Relaxed point defects in SiGe2P4 (I-42m)

Each is one defect in a periodic cell, named by the atoms that it adds and removes. Nearby atoms may have rearranged, and its site needn't be the most stable one. Unless it was free, the lattice is the bulk crystal's, which may come from another functional.

One P vacancy (Ge16P31Si8, charge +1), relaxed in r2SCAN:
55
Lattice="-10.4821 0 0 0 -10.4821 0 -5.2411 -5.2411 10.2602" pbc="T T T"
Si -2.579 -7.859 0.005
Si -7.848 -2.573 0.019
P -3.993 -9.237 1.107
P -1.159 -6.54 1.141
P -9.241 -3.974 1.116
P -4.032 -4.04 1.141
P -1.243 -1.252 1.127
P -6.492 -6.491 1.154
P -6.541 -1.134 1.161
Ge -8.084 -10.314 2.518
Ge -10.252 -8.095 2.466
Ge -2.635 -10.493 2.557
Ge -5.219 -7.883 2.571
Ge -2.589 -5.309 2.571
Ge -7.883 -5.212 2.578
Ge -10.482 -2.636 2.581
Ge -5.278 -2.582 2.56
P -11.801 -9.118 3.937
P -3.85 -11.881 4.007
P -9.116 -11.814 4.003
P -6.664 -9.058 3.981
P -9.04 -6.681 3.972
P -3.863 -6.647 4.03
P -11.866 -3.88 4.008
P -6.653 -3.833 4.013
Si -5.267 -10.478 5.076
Si -10.472 -5.297 5.102
Si -5.262 -5.241 5.125
Si -10.524 -10.509 5.186
P -6.637 -11.855 6.243
P -3.852 -9.069 6.212
P -3.868 -3.85 6.238
P -11.911 -11.882 6.311
P -9.126 -9.104 6.26
P -11.871 -6.645 6.26
P -6.647 -6.629 6.261
P -9.127 -3.911 6.277
Ge -10.484 -13.117 7.715
Ge -5.253 -13.11 7.68
Ge -7.862 -10.473 7.689
Ge -13.113 -10.429 7.698
Ge -10.485 -7.866 7.712
Ge -5.235 -7.831 7.699
Ge -13.106 -5.236 7.678
Ge -7.837 -5.243 7.725
P -14.537 -11.685 9.137
P -9.231 -11.722 9.138
P -6.458 -9.275 9.13
P -9.249 -6.481 9.146
P -14.486 -6.439 9.142
P -11.711 -14.546 9.167
P -6.431 -14.492 9.164
P -11.71 -9.241 9.175
Si -12.994 -12.968 10.092
Si -7.87 -7.895 10.255

One P vacancy (Ge16P31Si8, charge -1), loosely relaxed in r2SCAN:
55
Lattice="-10.4821 0 0 0 -10.4821 0 -5.2411 -5.2411 10.2602" pbc="T T T"
Si -2.632 -2.658 0.002
Si -7.826 -2.644 0.009
Si -8.091 -8.064 0.308
P -4.025 -9.22 1.139
P -1.31 -6.42 1.093
P -9.236 -3.999 1.139
P -6.42 -1.288 1.106
P -1.246 -1.259 1.107
P -6.592 -6.601 1.173
P -4.028 -4.026 1.172
Ge -10.288 -7.858 2.222
Ge -7.883 -10.275 2.254
Ge -2.6 -10.47 2.547
Ge -5.218 -7.851 2.626
Ge -7.853 -5.222 2.603
Ge -2.616 -5.249 2.599
Ge -10.443 -2.585 2.58
Ge -5.229 -2.614 2.591
P -11.734 -9.045 3.807
P -9.007 -11.745 3.874
P -9.126 -6.638 3.928
P -3.81 -11.87 4.017
P -6.619 -9.132 3.957
P -11.857 -3.828 4.012
P -6.621 -3.841 4.04
P -3.829 -6.625 4.067
Si -10.434 -10.441 5.049
Si -5.234 -10.484 5.103
Si -10.484 -5.259 5.115
Si -5.237 -5.239 5.152
P -6.624 -11.868 6.243
P -11.838 -11.828 6.204
P -9.091 -9.061 6.246
P -3.854 -9.118 6.27
P -11.871 -6.626 6.263
P -6.622 -6.623 6.262
P -9.144 -3.88 6.312
P -3.878 -3.848 6.285
Ge -10.574 -13.112 7.729
Ge -5.256 -13.086 7.734
Ge -13.1 -10.532 7.715
Ge -7.872 -10.486 7.677
Ge -10.491 -7.871 7.708
Ge -5.244 -7.856 7.712
Ge -7.846 -5.255 7.726
Ge -13.098 -5.238 7.713
P -9.291 -11.713 9.111
P -11.708 -9.291 9.145
P -6.468 -9.278 9.137
P -11.814 -14.506 9.22
P -6.48 -14.469 9.177
P -14.47 -11.785 9.205
P -14.465 -6.481 9.153
P -9.249 -6.478 9.156
Si -7.899 -13.072 10.259

One Si vacancy (Ge16P32Si7, charge -2), loosely relaxed in r2SCAN:
55
Lattice="-10.4821 0 0 0 -10.4821 0 -5.2411 -5.2411 10.2602" pbc="T T T"
Si -2.58 -7.905 0.031
Si -7.878 -2.614 0.04
P -3.987 -9.259 1.133
P -9.229 -9.201 1.136
P -6.482 -6.46 1.144
P -1.224 -6.5 1.136
P -9.285 -4.02 1.115
P -4.019 -4.002 1.147
P -1.279 -1.253 1.137
P -6.461 -1.21 1.101
Ge -7.895 -10.548 2.568
Ge -2.568 -10.439 2.639
Ge -10.526 -7.917 2.646
Ge -5.238 -7.871 2.57
Ge -7.894 -5.254 2.584
Ge -2.605 -5.237 2.573
Ge -10.41 -2.577 2.583
Ge -5.237 -2.594 2.583
P -3.838 -11.854 4.034
P -9.132 -11.813 3.999
P -6.651 -9.121 3.985
P -9.114 -6.649 4.043
P -3.829 -6.647 4.007
P -11.841 -3.824 3.995
P -6.643 -3.847 4.018
P -11.771 -9.2 4.08
Si -5.251 -10.478 5.128
Si -5.228 -5.256 5.103
Si -10.487 -5.23 5.135
P -11.299 -11.246 6.147
P -9.713 -9.666 6.146
P -6.648 -11.86 6.238
P -9.107 -3.834 6.247
P -3.873 -9.079 6.25
P -11.886 -6.608 6.254
P -6.621 -6.624 6.267
P -3.861 -3.863 6.267
Ge -13.013 -10.442 7.647
Ge -5.255 -13.098 7.682
Ge -10.486 -12.998 7.654
Ge -7.966 -10.487 7.651
Ge -10.523 -7.95 7.651
Ge -5.248 -7.874 7.714
Ge -13.097 -5.237 7.716
Ge -7.866 -5.23 7.685
P -6.435 -14.528 9.146
P -11.693 -14.444 9.106
P -14.428 -11.713 9.05
P -6.529 -9.274 9.104
P -9.252 -6.534 9.057
P -9.189 -11.778 9.161
P -11.749 -9.219 9.177
P -14.503 -6.468 9.153
Si -13.095 -13.089 10.255
Si -7.875 -7.87 10.259

One Ge vacancy (Ge15P32Si8, charge -2), loosely relaxed in r2SCAN:
55
Lattice="-10.4821 0 0 0 -10.4821 0 -5.2411 -5.2411 10.2602" pbc="T T T"
Si -2.671 -2.615 0.008
Si -8.172 -7.707 0.225
P -1.116 -6.457 1.037
P -3.938 -9.244 1.116
P -6.494 -6.467 1.077
P -3.989 -4.061 1.126
P -9.207 -4.002 1.12
P -1.225 -1.229 1.083
P -6.451 -1.326 1.157
P -10.073 -7.846 1.97
Ge -7.982 -10.279 2.278
Ge -5.221 -7.867 2.533
Ge -2.521 -5.286 2.525
Ge -10.447 -2.596 2.545
Ge -2.619 -10.546 2.599
Ge -7.796 -5.214 2.562
Ge -5.279 -2.727 2.573
P -9.111 -6.768 3.692
P -3.841 -12.005 3.946
P -9.088 -11.736 3.887
P -6.572 -9.146 3.924
P -3.821 -6.64 3.967
P -11.813 -3.886 3.99
P -6.65 -3.894 4.094
P -12.194 -9.212 4.295
Si -5.12 -10.496 4.986
Si -10.417 -5.34 5.024
Si -10.551 -10.553 5.145
Si -5.221 -5.301 5.14
P -3.537 -9.135 5.953
P -6.557 -11.766 6.2
P -9.137 -9.144 6.22
P -3.841 -3.898 6.244
P -11.771 -12.035 6.294
P -6.541 -6.714 6.275
P -11.848 -6.59 6.258
P -9.077 -3.953 6.265
Ge -5.225 -13.077 7.637
Ge -13.022 -10.553 7.589
Ge -7.838 -10.462 7.688
Ge -5.115 -8.012 7.708
Ge -10.47 -7.88 7.678
Ge -7.76 -5.32 7.686
Ge -10.498 -13.256 7.813
Ge -13.097 -5.227 7.763
P -14.565 -11.578 9.039
P -6.387 -14.484 9.114
P -9.189 -11.787 9.111
P -11.707 -9.281 9.087
P -9.261 -6.444 9.115
P -6.538 -9.244 9.202
P -14.475 -6.484 9.165
P -11.949 -14.434 9.359
Si -13.053 -7.875 10.24
Si -7.767 -13.123 10.258

One interstitial P atom (Ge16P33Si8, charge +1), loosely relaxed in r2SCAN:
57
Lattice="-10.4821 0 0 0 -10.4821 0 -5.2411 -5.2411 10.2602" pbc="T T T"
Si -7.75 -2.697 0.081
P -9.716 -0.744 0.641
P -4.011 -9.213 1.089
P -6.517 -6.485 1.11
P -1.234 -6.433 1.09
P -9.243 -4.019 1.124
P -3.958 -3.92 1.109
P -6.43 -1.199 1.121
P -9.153 -9.143 1.238
P -1.298 -1.303 1.241
Ge -2.664 -10.357 2.648
Ge -10.565 -7.776 2.649
Ge -5.226 -7.84 2.562
Ge -7.864 -5.244 2.586
Ge -2.607 -5.215 2.562
Ge -5.202 -2.575 2.584
Ge -7.763 -10.491 2.677
Ge -10.431 -2.69 2.685
P -3.833 -11.837 4.047
P -3.865 -6.578 3.992
P -6.65 -3.791 3.999
P -9.108 -11.816 4.081
P -11.925 -8.997 4.102
P -6.604 -9.008 4.07
P -9.089 -6.609 4.052
P -11.92 -3.841 4.077
Si -5.222 -10.442 5.141
Si -10.486 -5.224 5.145
Si -5.253 -5.19 5.092
Si -10.499 -10.426 5.163
P -6.631 -11.82 6.222
P -3.825 -9.057 6.233
P -11.87 -6.622 6.235
P -6.667 -6.556 6.198
P -9.109 -3.813 6.223
P -3.887 -3.777 6.2
P -11.875 -11.832 6.251
P -9.092 -9.053 6.252
Ge -5.329 -7.884 7.594
Ge -13.042 -5.114 7.597
Ge -10.461 -13.056 7.695
Ge -5.256 -13.056 7.68
Ge -13.085 -10.453 7.721
Ge -7.871 -10.469 7.695
Ge -10.473 -7.843 7.721
Ge -7.869 -5.185 7.679
P -14.312 -6.618 8.977
P -11.69 -14.462 9.137
P -6.5 -14.424 9.122
P -14.533 -11.652 9.147
P -6.46 -9.237 9.134
P -9.274 -6.391 9.144
P -9.275 -11.653 9.162
P -11.637 -9.289 9.179
Si -13.088 -13.05 10.145
Si -7.874 -7.837 10.139
Si -7.875 -13.053 10.25

One interstitial P atom (Ge16P33Si8, charge +3), loosely relaxed in r2SCAN:
57
Lattice="-10.4821 0 0 0 -10.4821 0 -5.2411 -5.2411 10.2602" pbc="T T T"
Si -2.556 -7.925 0.126
Si -7.887 -2.597 0.155
P -4.009 -9.3 1.105
P -9.171 -9.175 1.105
P -1.183 -6.473 1.108
P -9.267 -4.045 1.136
P -1.309 -1.311 1.105
P -6.441 -1.215 1.137
P -6.555 -6.524 1.202
P -3.96 -3.929 1.2
Ge -7.844 -10.466 2.569
Ge -2.615 -10.517 2.581
Ge -10.447 -7.868 2.582
Ge -5.121 -7.912 2.621
Ge -2.572 -5.362 2.624
Ge -10.5 -2.642 2.566
Ge -7.902 -5.139 2.714
Ge -5.349 -2.583 2.711
P -9.096 -11.872 3.976
P -11.89 -9.075 3.999
P -6.655 -9.027 4.013
P -11.938 -3.828 4.015
P -3.836 -11.87 4.052
P -9.097 -6.649 4.056
P -3.853 -6.63 4.086
P -6.697 -3.789 4.177
Si -10.481 -10.484 5.071
Si -5.233 -10.447 5.106
Si -10.519 -5.25 5.107
Si -5.253 -5.231 5.185
P -11.867 -11.894 6.164
P -6.629 -11.873 6.178
P -9.071 -9.098 6.165
P -3.831 -9.077 6.23
P -11.887 -6.653 6.231
P -9.093 -3.854 6.18
P -6.623 -6.649 6.266
P -3.834 -3.862 6.266
Ge -10.553 -13.181 7.606
Ge -13.148 -10.595 7.613
Ge -7.782 -10.413 7.605
Ge -10.369 -7.818 7.615
Ge -5.241 -13.095 7.666
Ge -5.221 -7.879 7.71
Ge -13.083 -5.261 7.709
Ge -7.87 -5.24 7.667
P -9.147 -11.817 9.038
P -11.809 -9.157 9.036
P -6.5 -14.463 9.109
P -14.556 -11.67 9.145
P -9.295 -6.408 9.145
P -11.692 -14.515 9.153
P -6.45 -9.272 9.152
P -14.454 -6.51 9.166
Si -13.119 -13.105 10.111
Si -7.86 -7.846 10.111
P -10.443 -10.524 10.202

One interstitial P atom (Ge16P33Si8, charge -1), loosely relaxed in r2SCAN:
57
Lattice="-10.4821 0 0 0 -10.4821 0 -5.2411 -5.2411 10.2602" pbc="T T T"
Si -2.681 -2.561 0.119
P -0.458 -4.784 0.654
P -4.158 -9.398 1.115
P -9.243 -9.253 1.077
P -6.476 -6.483 1.078
P -4.067 -3.981 1.141
P -1.26 -1.177 1.143
P -6.331 -1.084 1.116
P -1.569 -6.702 1.185
P -9.022 -3.678 1.187
Ge -7.841 -10.464 2.566
Ge -2.649 -10.455 2.612
Ge -10.486 -7.904 2.555
Ge -5.264 -7.886 2.562
Ge -7.82 -5.241 2.56
Ge -2.697 -5.195 2.616
Ge -5.268 -2.591 2.611
Ge -10.529 -2.55 2.617
P -9.112 -11.815 4.023
P -6.661 -9.065 4.047
P -9.139 -6.589 3.958
P -3.913 -6.614 4.021
P -3.85 -11.874 4.051
P -11.916 -9.015 4.067
P -11.91 -3.816 4.071
P -6.708 -3.807 4.067
Si -5.245 -10.483 5.111
Si -10.479 -10.432 5.14
Si -10.496 -5.231 5.124
Si -5.295 -5.249 5.139
P -6.608 -11.921 6.191
P -11.842 -11.849 6.222
P -3.806 -9.121 6.19
P -11.847 -6.64 6.239
P -9.088 -3.88 6.238
P -3.878 -3.886 6.223
P -9.045 -9.112 6.271
P -6.616 -6.684 6.269
Ge -10.483 -13.122 7.685
Ge -5.244 -13.135 7.681
Ge -7.86 -10.628 7.701
Ge -13.074 -10.484 7.682
Ge -10.431 -7.87 7.701
Ge -5.099 -7.868 7.697
Ge -7.855 -5.294 7.698
Ge -13.087 -5.245 7.686
P -11.752 -14.457 9.127
P -6.507 -14.505 9.136
P -14.508 -11.701 9.112
P -11.703 -9.219 9.135
P -9.338 -11.725 9.168
P -6.593 -9.131 9.156
P -14.484 -6.391 9.168
P -9.286 -6.438 9.182
Si -8.053 -13.273 10.195
Si -13.121 -13.088 10.242
Si -12.935 -7.675 10.196

One interstitial Si atom (Ge16P32Si9, charge +4), relaxed in r2SCAN:
57
Lattice="-10.4821 0 0 0 -10.4821 0 -5.2411 -5.2411 10.2602" pbc="T T T"
Si -2.564 -7.918 0.105
Si -7.914 -2.57 0.099
P -4.018 -9.285 1.123
P -9.22 -9.212 1.113
P -1.199 -6.464 1.126
P -9.291 -4.014 1.115
P -1.27 -1.262 1.113
P -6.471 -1.193 1.116
P -6.565 -6.57 1.26
P -3.912 -3.917 1.263
Ge -7.872 -10.467 2.57
Ge -2.624 -10.512 2.57
Ge -10.454 -7.86 2.572
Ge -5.132 -7.923 2.647
Ge -7.929 -5.145 2.643
Ge -10.498 -2.613 2.569
Ge -5.341 -2.555 2.644
Ge -2.562 -5.353 2.65
P -9.075 -11.891 3.993
P -3.831 -11.906 4.024
P -11.877 -9.088 3.978
P -6.637 -9.078 4.011
P -9.06 -6.652 4.024
P -11.887 -3.846 4.013
P -3.82 -6.666 4.092
P -6.652 -3.833 4.077
Si -10.479 -10.487 5.074
Si -5.238 -10.488 5.124
Si -10.476 -5.245 5.126
Si -5.239 -5.248 5.168
P -11.886 -11.874 6.181
P -6.644 -11.875 6.238
P -9.092 -9.08 6.18
P -3.848 -9.08 6.235
P -11.885 -6.637 6.234
P -9.089 -3.839 6.241
P -6.642 -6.632 6.267
P -3.854 -3.845 6.266
Ge -10.581 -13.167 7.613
Ge -13.164 -10.567 7.61
Ge -7.797 -10.382 7.613
Ge -10.398 -7.802 7.61
Ge -5.257 -13.109 7.692
Ge -5.239 -7.865 7.69
Ge -13.099 -5.245 7.689
Ge -7.856 -5.227 7.696
P -9.135 -11.829 8.998
P -11.824 -9.142 9.004
P -11.681 -14.54 9.142
P -6.464 -14.499 9.148
P -14.523 -11.699 9.13
P -6.424 -9.284 9.144
P -14.485 -6.479 9.125
P -9.267 -6.444 9.131
Si -13.123 -13.137 10.15
Si -10.475 -10.488 10.249
Si -7.827 -7.842 10.152

One interstitial Ge atom (Ge17P32Si8, charge +4), relaxed in r2SCAN:
57
Lattice="-10.4821 0 0 0 -10.4821 0 -5.2411 -5.2411 10.2602" pbc="T T T"
Si -2.548 -7.934 0.107
Si -7.928 -2.554 0.1
P -4.017 -9.288 1.12
P -9.23 -9.22 1.115
P -1.196 -6.465 1.123
P -9.293 -4.012 1.115
P -1.263 -1.254 1.116
P -6.471 -1.19 1.117
P -6.603 -6.611 1.297
P -3.874 -3.883 1.296
Ge -7.873 -10.468 2.572
Ge -2.624 -10.51 2.572
Ge -10.455 -7.859 2.573
Ge -7.936 -5.146 2.648
Ge -10.497 -2.612 2.572
Ge -5.337 -2.549 2.649
Ge -5.131 -7.933 2.653
Ge -2.553 -5.354 2.655
P -9.075 -11.891 3.998
P -3.827 -11.902 4.028
P -11.877 -9.088 3.98
P -6.638 -9.081 4.015
P -9.063 -6.656 4.028
P -11.884 -3.846 4.015
P -3.821 -6.665 4.092
P -6.65 -3.835 4.076
Si -10.479 -10.486 5.079
Si -5.236 -10.489 5.12
Si -10.476 -5.247 5.121
Si -5.239 -5.247 5.172
P -11.885 -11.872 6.188
P -6.638 -11.878 6.231
P -9.093 -9.08 6.187
P -3.856 -9.077 6.229
P -11.888 -6.628 6.227
P -9.086 -3.847 6.232
P -6.646 -6.634 6.263
P -3.851 -3.84 6.261
Ge -10.573 -13.175 7.607
Ge -13.174 -10.558 7.604
Ge -7.789 -10.39 7.608
Ge -10.406 -7.791 7.604
Ge -5.255 -13.112 7.691
Ge -5.241 -7.862 7.688
Ge -13.102 -5.243 7.687
Ge -7.852 -5.227 7.694
P -9.09 -11.874 8.969
P -11.866 -9.098 8.975
P -11.683 -14.54 9.141
P -6.446 -14.517 9.15
P -14.525 -11.697 9.128
P -6.424 -9.281 9.142
P -14.502 -6.463 9.123
P -9.268 -6.44 9.13
Si -13.134 -13.146 10.15
Ge -10.478 -10.491 10.248
Si -7.819 -7.832 10.152

One interstitial Ge atom (Ge17P32Si8, charge +2), relaxed in r2SCAN:
57
Lattice="-10.4821 0 0 0 -10.4821 0 -5.2411 -5.2411 10.2602" pbc="T T T"
Si -2.501 -7.937 0.093
Si -7.88 -2.559 0.102
P -3.959 -9.295 1.096
P -9.168 -9.225 1.101
P -1.144 -6.479 1.098
P -9.23 -4.025 1.107
P -1.212 -1.269 1.102
P -6.414 -1.209 1.107
P -6.556 -6.606 1.279
P -3.832 -3.882 1.278
Ge -7.804 -10.472 2.577
Ge -2.56 -10.51 2.573
Ge -10.409 -7.878 2.574
Ge -10.448 -2.634 2.577
Ge -5.082 -7.945 2.656
Ge -2.494 -5.356 2.656
Ge -7.874 -5.151 2.673
Ge -5.286 -2.563 2.674
P -9.053 -11.866 3.996
P -3.801 -11.864 4.039
P -11.857 -9.063 4.011
P -6.618 -9.051 4.045
P -9.054 -6.636 4.038
P -11.868 -3.821 4.045
P -3.806 -6.632 4.1
P -6.639 -3.798 4.124
Si -10.445 -10.476 5.072
Si -5.197 -10.466 5.118
Si -10.453 -5.242 5.118
Si -5.21 -5.229 5.168
P -11.829 -11.884 6.161
P -6.569 -11.884 6.208
P -9.036 -9.094 6.162
P -3.796 -9.086 6.215
P -11.833 -6.644 6.215
P -6.583 -6.643 6.246
P -9.036 -3.868 6.207
P -3.794 -3.857 6.246
Ge -10.507 -13.181 7.599
Ge -13.119 -10.58 7.613
Ge -7.736 -10.412 7.6
Ge -10.338 -7.802 7.614
Ge -5.184 -13.113 7.694
Ge -5.175 -7.869 7.695
Ge -13.05 -5.265 7.695
Ge -7.806 -5.251 7.694
P -9.054 -11.865 8.982
P -11.832 -9.089 8.984
P -11.661 -14.51 9.142
P -6.414 -14.504 9.141
P -6.41 -9.258 9.144
P -14.51 -11.671 9.167
P -14.472 -6.449 9.164
P -9.249 -6.41 9.168
Si -13.098 -13.13 10.144
Si -7.789 -7.821 10.145
Ge -10.431 -10.49 10.236

Ge in place of one P atom (Ge17P31Si8, charge -1), loosely relaxed in r2SCAN:
56
Lattice="-10.4821 0 0 0 -10.4821 0 -5.2411 -5.2411 10.2602" pbc="T T T"
Si -2.58 -7.868 0.03
Si -7.821 -2.626 0.021
Ge -9.476 -9.417 0.937
P -3.995 -9.247 1.128
P -6.509 -6.49 1.11
P -9.239 -3.995 1.127
P -4.027 -3.992 1.143
P -1.276 -1.243 1.129
P -1.247 -6.471 1.184
P -6.469 -1.248 1.171
Ge -7.931 -10.491 2.534
Ge -2.614 -10.462 2.593
Ge -10.448 -7.883 2.58
Ge -5.254 -7.859 2.553
Ge -7.866 -5.255 2.574
Ge -2.656 -5.249 2.558
Ge -10.476 -2.604 2.568
Ge -5.233 -2.617 2.588
P -9.086 -11.907 4.039
P -3.836 -11.862 4.022
P -11.876 -9.077 4.048
P -6.641 -9.11 3.965
P -9.104 -6.6 4.034
P -3.856 -6.65 4.004
P -6.618 -3.866 4.013
P -11.89 -3.843 3.974
Si -10.476 -10.49 5.127
Si -5.243 -10.46 5.113
Si -5.242 -5.268 5.138
Si -10.48 -5.205 5.101
P -11.849 -6.6 6.236
P -9.105 -3.825 6.225
P -11.86 -11.847 6.265
P -6.624 -11.838 6.261
P -9.09 -9.097 6.254
P -3.886 -9.068 6.262
P -6.639 -6.624 6.281
P -3.861 -3.87 6.253
Ge -10.466 -13.085 7.691
Ge -5.237 -13.099 7.691
Ge -13.105 -10.45 7.677
Ge -7.851 -10.463 7.715
Ge -10.482 -7.863 7.686
Ge -5.249 -7.849 7.723
Ge -13.069 -5.232 7.694
Ge -7.871 -5.198 7.69
P -11.683 -14.469 9.111
P -6.44 -14.511 9.146
P -14.469 -11.703 9.09
P -9.214 -11.729 9.147
P -11.697 -9.256 9.124
P -14.444 -6.474 9.137
P -9.261 -6.466 9.116
P -6.459 -9.25 9.167
Si -13.125 -13.135 10.221
Si -7.886 -7.869 10.257

P in place of one Si atom (Ge32P65Si15, charge +1), relaxed in r2SCAN:
112
Lattice="0 -10.4821 -10.2602 -10.4821 0 -10.2602 10.4821 0 -10.2602" pbc="T T T"
P -1.383 -9.1 -26.723
P -0.002 -10.481 -25.659
P 1.369 -9.119 -24.584
P -3.87 -9.093 -24.532
P -1.39 -6.612 -24.532
Ge -2.624 -10.466 -23.102
Ge -5.246 -7.863 -23.074
Ge -0.016 -7.859 -23.103
Ge -2.619 -5.237 -23.072
Ge 0.002 -2.622 -23.077
P -1.222 -9.259 -21.661
P 3.994 -9.251 -21.665
P 1.225 -6.484 -21.663
P -6.476 -9.252 -21.636
P -4.015 -6.469 -21.641
P -1.23 -4.006 -21.635
Si -2.619 -7.863 -20.53
Si 2.611 -7.869 -20.526
P -9.255 -9.257 -19.379
P 1.232 -9.253 -19.402
P -4 -9.25 -19.404
P 6.493 -9.247 -19.38
P -6.48 -6.484 -19.395
P -1.232 -6.483 -19.404
P 4.001 -6.486 -19.404
P -4 -4.002 -19.395
P 1.238 -3.99 -19.379
P -1.225 -1.228 -19.379
Ge -5.234 -7.863 -17.96
Ge 0.001 -7.864 -17.958
Ge 5.234 -7.866 -17.954
Ge -2.62 -5.248 -17.962
Ge 2.618 -5.25 -17.955
Ge -7.855 -10.466 -17.936
Ge -10.462 -7.856 -17.934
Ge -0.016 -2.627 -17.935
Ge -2.628 -0.019 -17.935
P -6.622 -9.082 -16.509
P -1.393 -9.09 -16.52
P 3.838 -9.087 -16.515
P -9.085 -6.615 -16.508
P -3.852 -6.63 -16.52
P 1.391 -6.638 -16.516
P 6.626 -6.625 -16.528
P -1.402 -3.861 -16.509
P 3.852 -3.852 -16.527
P -6.636 -3.848 -16.519
P -3.867 -1.396 -16.508
P 1.378 -1.377 -16.462
Si -0.002 -10.48 -15.393
Si 5.228 -10.479 -15.393
Si -5.242 -5.24 -15.401
Si 0 -5.249 -15.394
Si 5.24 -5.24 -15.38
P -3.847 -9.103 -14.266
P 1.385 -9.104 -14.259
P -6.62 -6.624 -14.256
P -1.38 -6.634 -14.266
P 3.859 -6.627 -14.26
P -9.096 -3.854 -14.265
P -3.857 -3.864 -14.256
P 1.395 -3.874 -14.272
P 6.629 -3.86 -14.26
P -6.63 -1.385 -14.266
P -1.364 -1.369 -14.324
P 3.875 -1.394 -14.273
Ge -5.233 -7.866 -12.825
Ge 0.002 -7.864 -12.818
Ge -7.862 -5.237 -12.823
Ge -2.615 -5.25 -12.823
Ge 2.623 -5.248 -12.812
Ge -5.246 -2.62 -12.825
Ge 0.02 -2.626 -12.843
Ge 5.249 -2.623 -12.814
Ge -7.86 -0.002 -12.816
Ge 2.628 -0.02 -12.843
Ge 7.864 -0.003 -12.816
P -1.226 -9.256 -11.38
P -4.011 -6.472 -11.379
P 1.223 -6.47 -11.375
P -6.476 -4.006 -11.38
P -1.23 -3.993 -11.405
P 4.008 -4.007 -11.382
P -9.262 -1.221 -11.378
P -3.999 -1.227 -11.404
P 1.217 -1.217 -11.4
P 6.469 -1.224 -11.375
Si -2.615 -7.866 -10.262
Si 2.613 -7.865 -10.254
Si -7.87 -2.612 -10.263
Si -2.613 -2.61 -10.266
Si 2.615 -2.615 -10.269
Si 7.864 -2.613 -10.254
P -1.233 -6.495 -9.12
P -3.997 -4 -9.144
P 1.236 -4.004 -9.144
P -6.491 -1.239 -9.119
P -1.229 -1.233 -9.142
P 4.004 -1.236 -9.143
Ge -2.615 -5.235 -7.696
Ge 2.621 -5.237 -7.701
Ge -5.232 -2.619 -7.693
Ge 0.002 -2.621 -7.698
Ge 5.236 -2.622 -7.699
Ge -2.619 -0.001 -7.699
Ge 2.62 -0.002 -7.699
P -1.395 -3.839 -6.255
P -3.843 -1.39 -6.255
P 1.387 -1.387 -6.26
Si -0.003 -5.229 -5.133
Si -5.232 0.001 -5.134
P -1.379 -1.384 -3.999

P in place of one Ge atom (Ge31P65Si16, charge +1), relaxed in r2SCAN:
112
Lattice="0 -10.4821 -10.2602 -10.4821 0 -10.2602 10.4821 0 -10.2602" pbc="T T T"
P 0.002 -7.861 -28.205
P -1.316 -9.022 -26.822
Si 0.04 -10.453 -25.634
Si -0.037 -5.265 -25.634
P -3.854 -9.105 -24.52
P 1.416 -9.083 -24.498
P -1.406 -6.642 -24.499
Ge -2.617 -10.48 -23.076
Ge -5.242 -7.857 -23.076
Ge 0.004 -7.862 -23.067
Ge 5.248 -7.867 -23.076
Ge -2.628 -5.239 -23.062
Ge 2.622 -5.248 -23.075
P -1.233 -9.252 -21.635
P -6.495 -9.249 -21.633
P 4.019 -9.245 -21.627
P -4.021 -6.471 -21.627
P 1.231 -6.466 -21.63
P -1.229 -4.003 -21.638
Si -2.625 -7.864 -20.513
Si 2.626 -7.856 -20.509
P -4.006 -9.254 -19.393
P 1.242 -9.246 -19.393
P 6.489 -9.239 -19.407
P -6.483 -6.487 -19.407
P -1.237 -6.481 -19.394
P 4.012 -6.472 -19.389
P -4.005 -4 -19.394
P 1.245 -3.997 -19.392
P -1.226 -1.23 -19.392
P -9.319 -9.163 -19.335
Ge 7.872 -10.46 -17.969
Ge -5.242 -7.866 -17.957
Ge 0.001 -7.862 -17.951
Ge 5.247 -7.861 -17.955
Ge -2.624 -5.242 -17.957
Ge 2.624 -5.238 -17.948
Ge -5.239 -2.621 -17.945
Ge 0 -2.621 -17.948
Ge 5.242 -2.62 -17.949
Ge 2.603 0 -17.936
P -9.167 -6.695 -16.563
P -6.639 -9.087 -16.517
P -1.395 -9.089 -16.514
P 3.857 -9.091 -16.518
P -3.86 -6.629 -16.519
P 1.391 -6.628 -16.516
P 6.638 -6.631 -16.518
P -6.658 -3.858 -16.509
P -1.4 -3.845 -16.518
P 3.851 -3.845 -16.51
P -3.827 -1.378 -16.51
P 1.387 -1.388 -16.503
Si 5.249 -10.481 -15.396
Si -5.25 -5.24 -15.396
Si -0.003 -5.235 -15.404
Si 5.247 -5.237 -15.391
Si 5.235 0 -15.391
P -3.858 -9.101 -14.268
P 1.388 -9.105 -14.275
P -6.623 -6.622 -14.261
P -1.382 -6.621 -14.276
P 3.864 -6.626 -14.269
P -9.098 -3.887 -14.279
P -3.858 -3.86 -14.273
P 1.382 -3.853 -14.278
P 6.631 -3.862 -14.258
P -6.616 -1.385 -14.272
P -1.377 -1.358 -14.281
P 3.859 -1.383 -14.256
Ge 0.003 -7.861 -12.839
Ge -2.617 -5.241 -12.831
Ge 2.624 -5.232 -12.836
Ge -5.236 -2.622 -12.826
Ge 0.006 -2.618 -12.83
Ge 5.245 -2.621 -12.821
Ge 2.634 -0.005 -12.8
P -1.21 -9.274 -11.408
P -3.99 -6.469 -11.37
P 1.206 -6.442 -11.405
P -6.467 -4.01 -11.386
P -1.242 -4.004 -11.393
P 4.01 -4.012 -11.389
P -9.244 -1.232 -11.391
P -4.017 -1.227 -11.383
P 1.225 -1.232 -11.376
P 6.471 -1.225 -11.385
Si -2.589 -7.893 -10.28
Si 2.59 -7.826 -10.281
Si -7.857 -2.618 -10.264
Si -2.624 -2.62 -10.262
Si 2.621 -2.626 -10.259
Si 7.861 -2.612 -10.256
P -1.158 -6.559 -9.077
P -3.993 -4.021 -9.14
P 1.232 -4.014 -9.134
P -6.485 -1.221 -9.142
P -1.237 -1.245 -9.131
P 4.01 -1.244 -9.134
Ge 2.615 -5.264 -7.711
Ge -2.599 -5.242 -7.675
Ge 0.005 -2.624 -7.688
Ge -2.62 -0.004 -7.689
Ge 2.627 -0.002 -7.696
P -3.854 -1.389 -6.252
P 1.397 -1.392 -6.258
P -1.389 -3.849 -6.241
Si 0.002 -0.002 -5.143
P -1.376 -1.391 -4.018
Ge -0.002 -2.624 -2.57
Ge -2.62 -0.012 -2.575
Ge 2.621 -0.003 -2.571
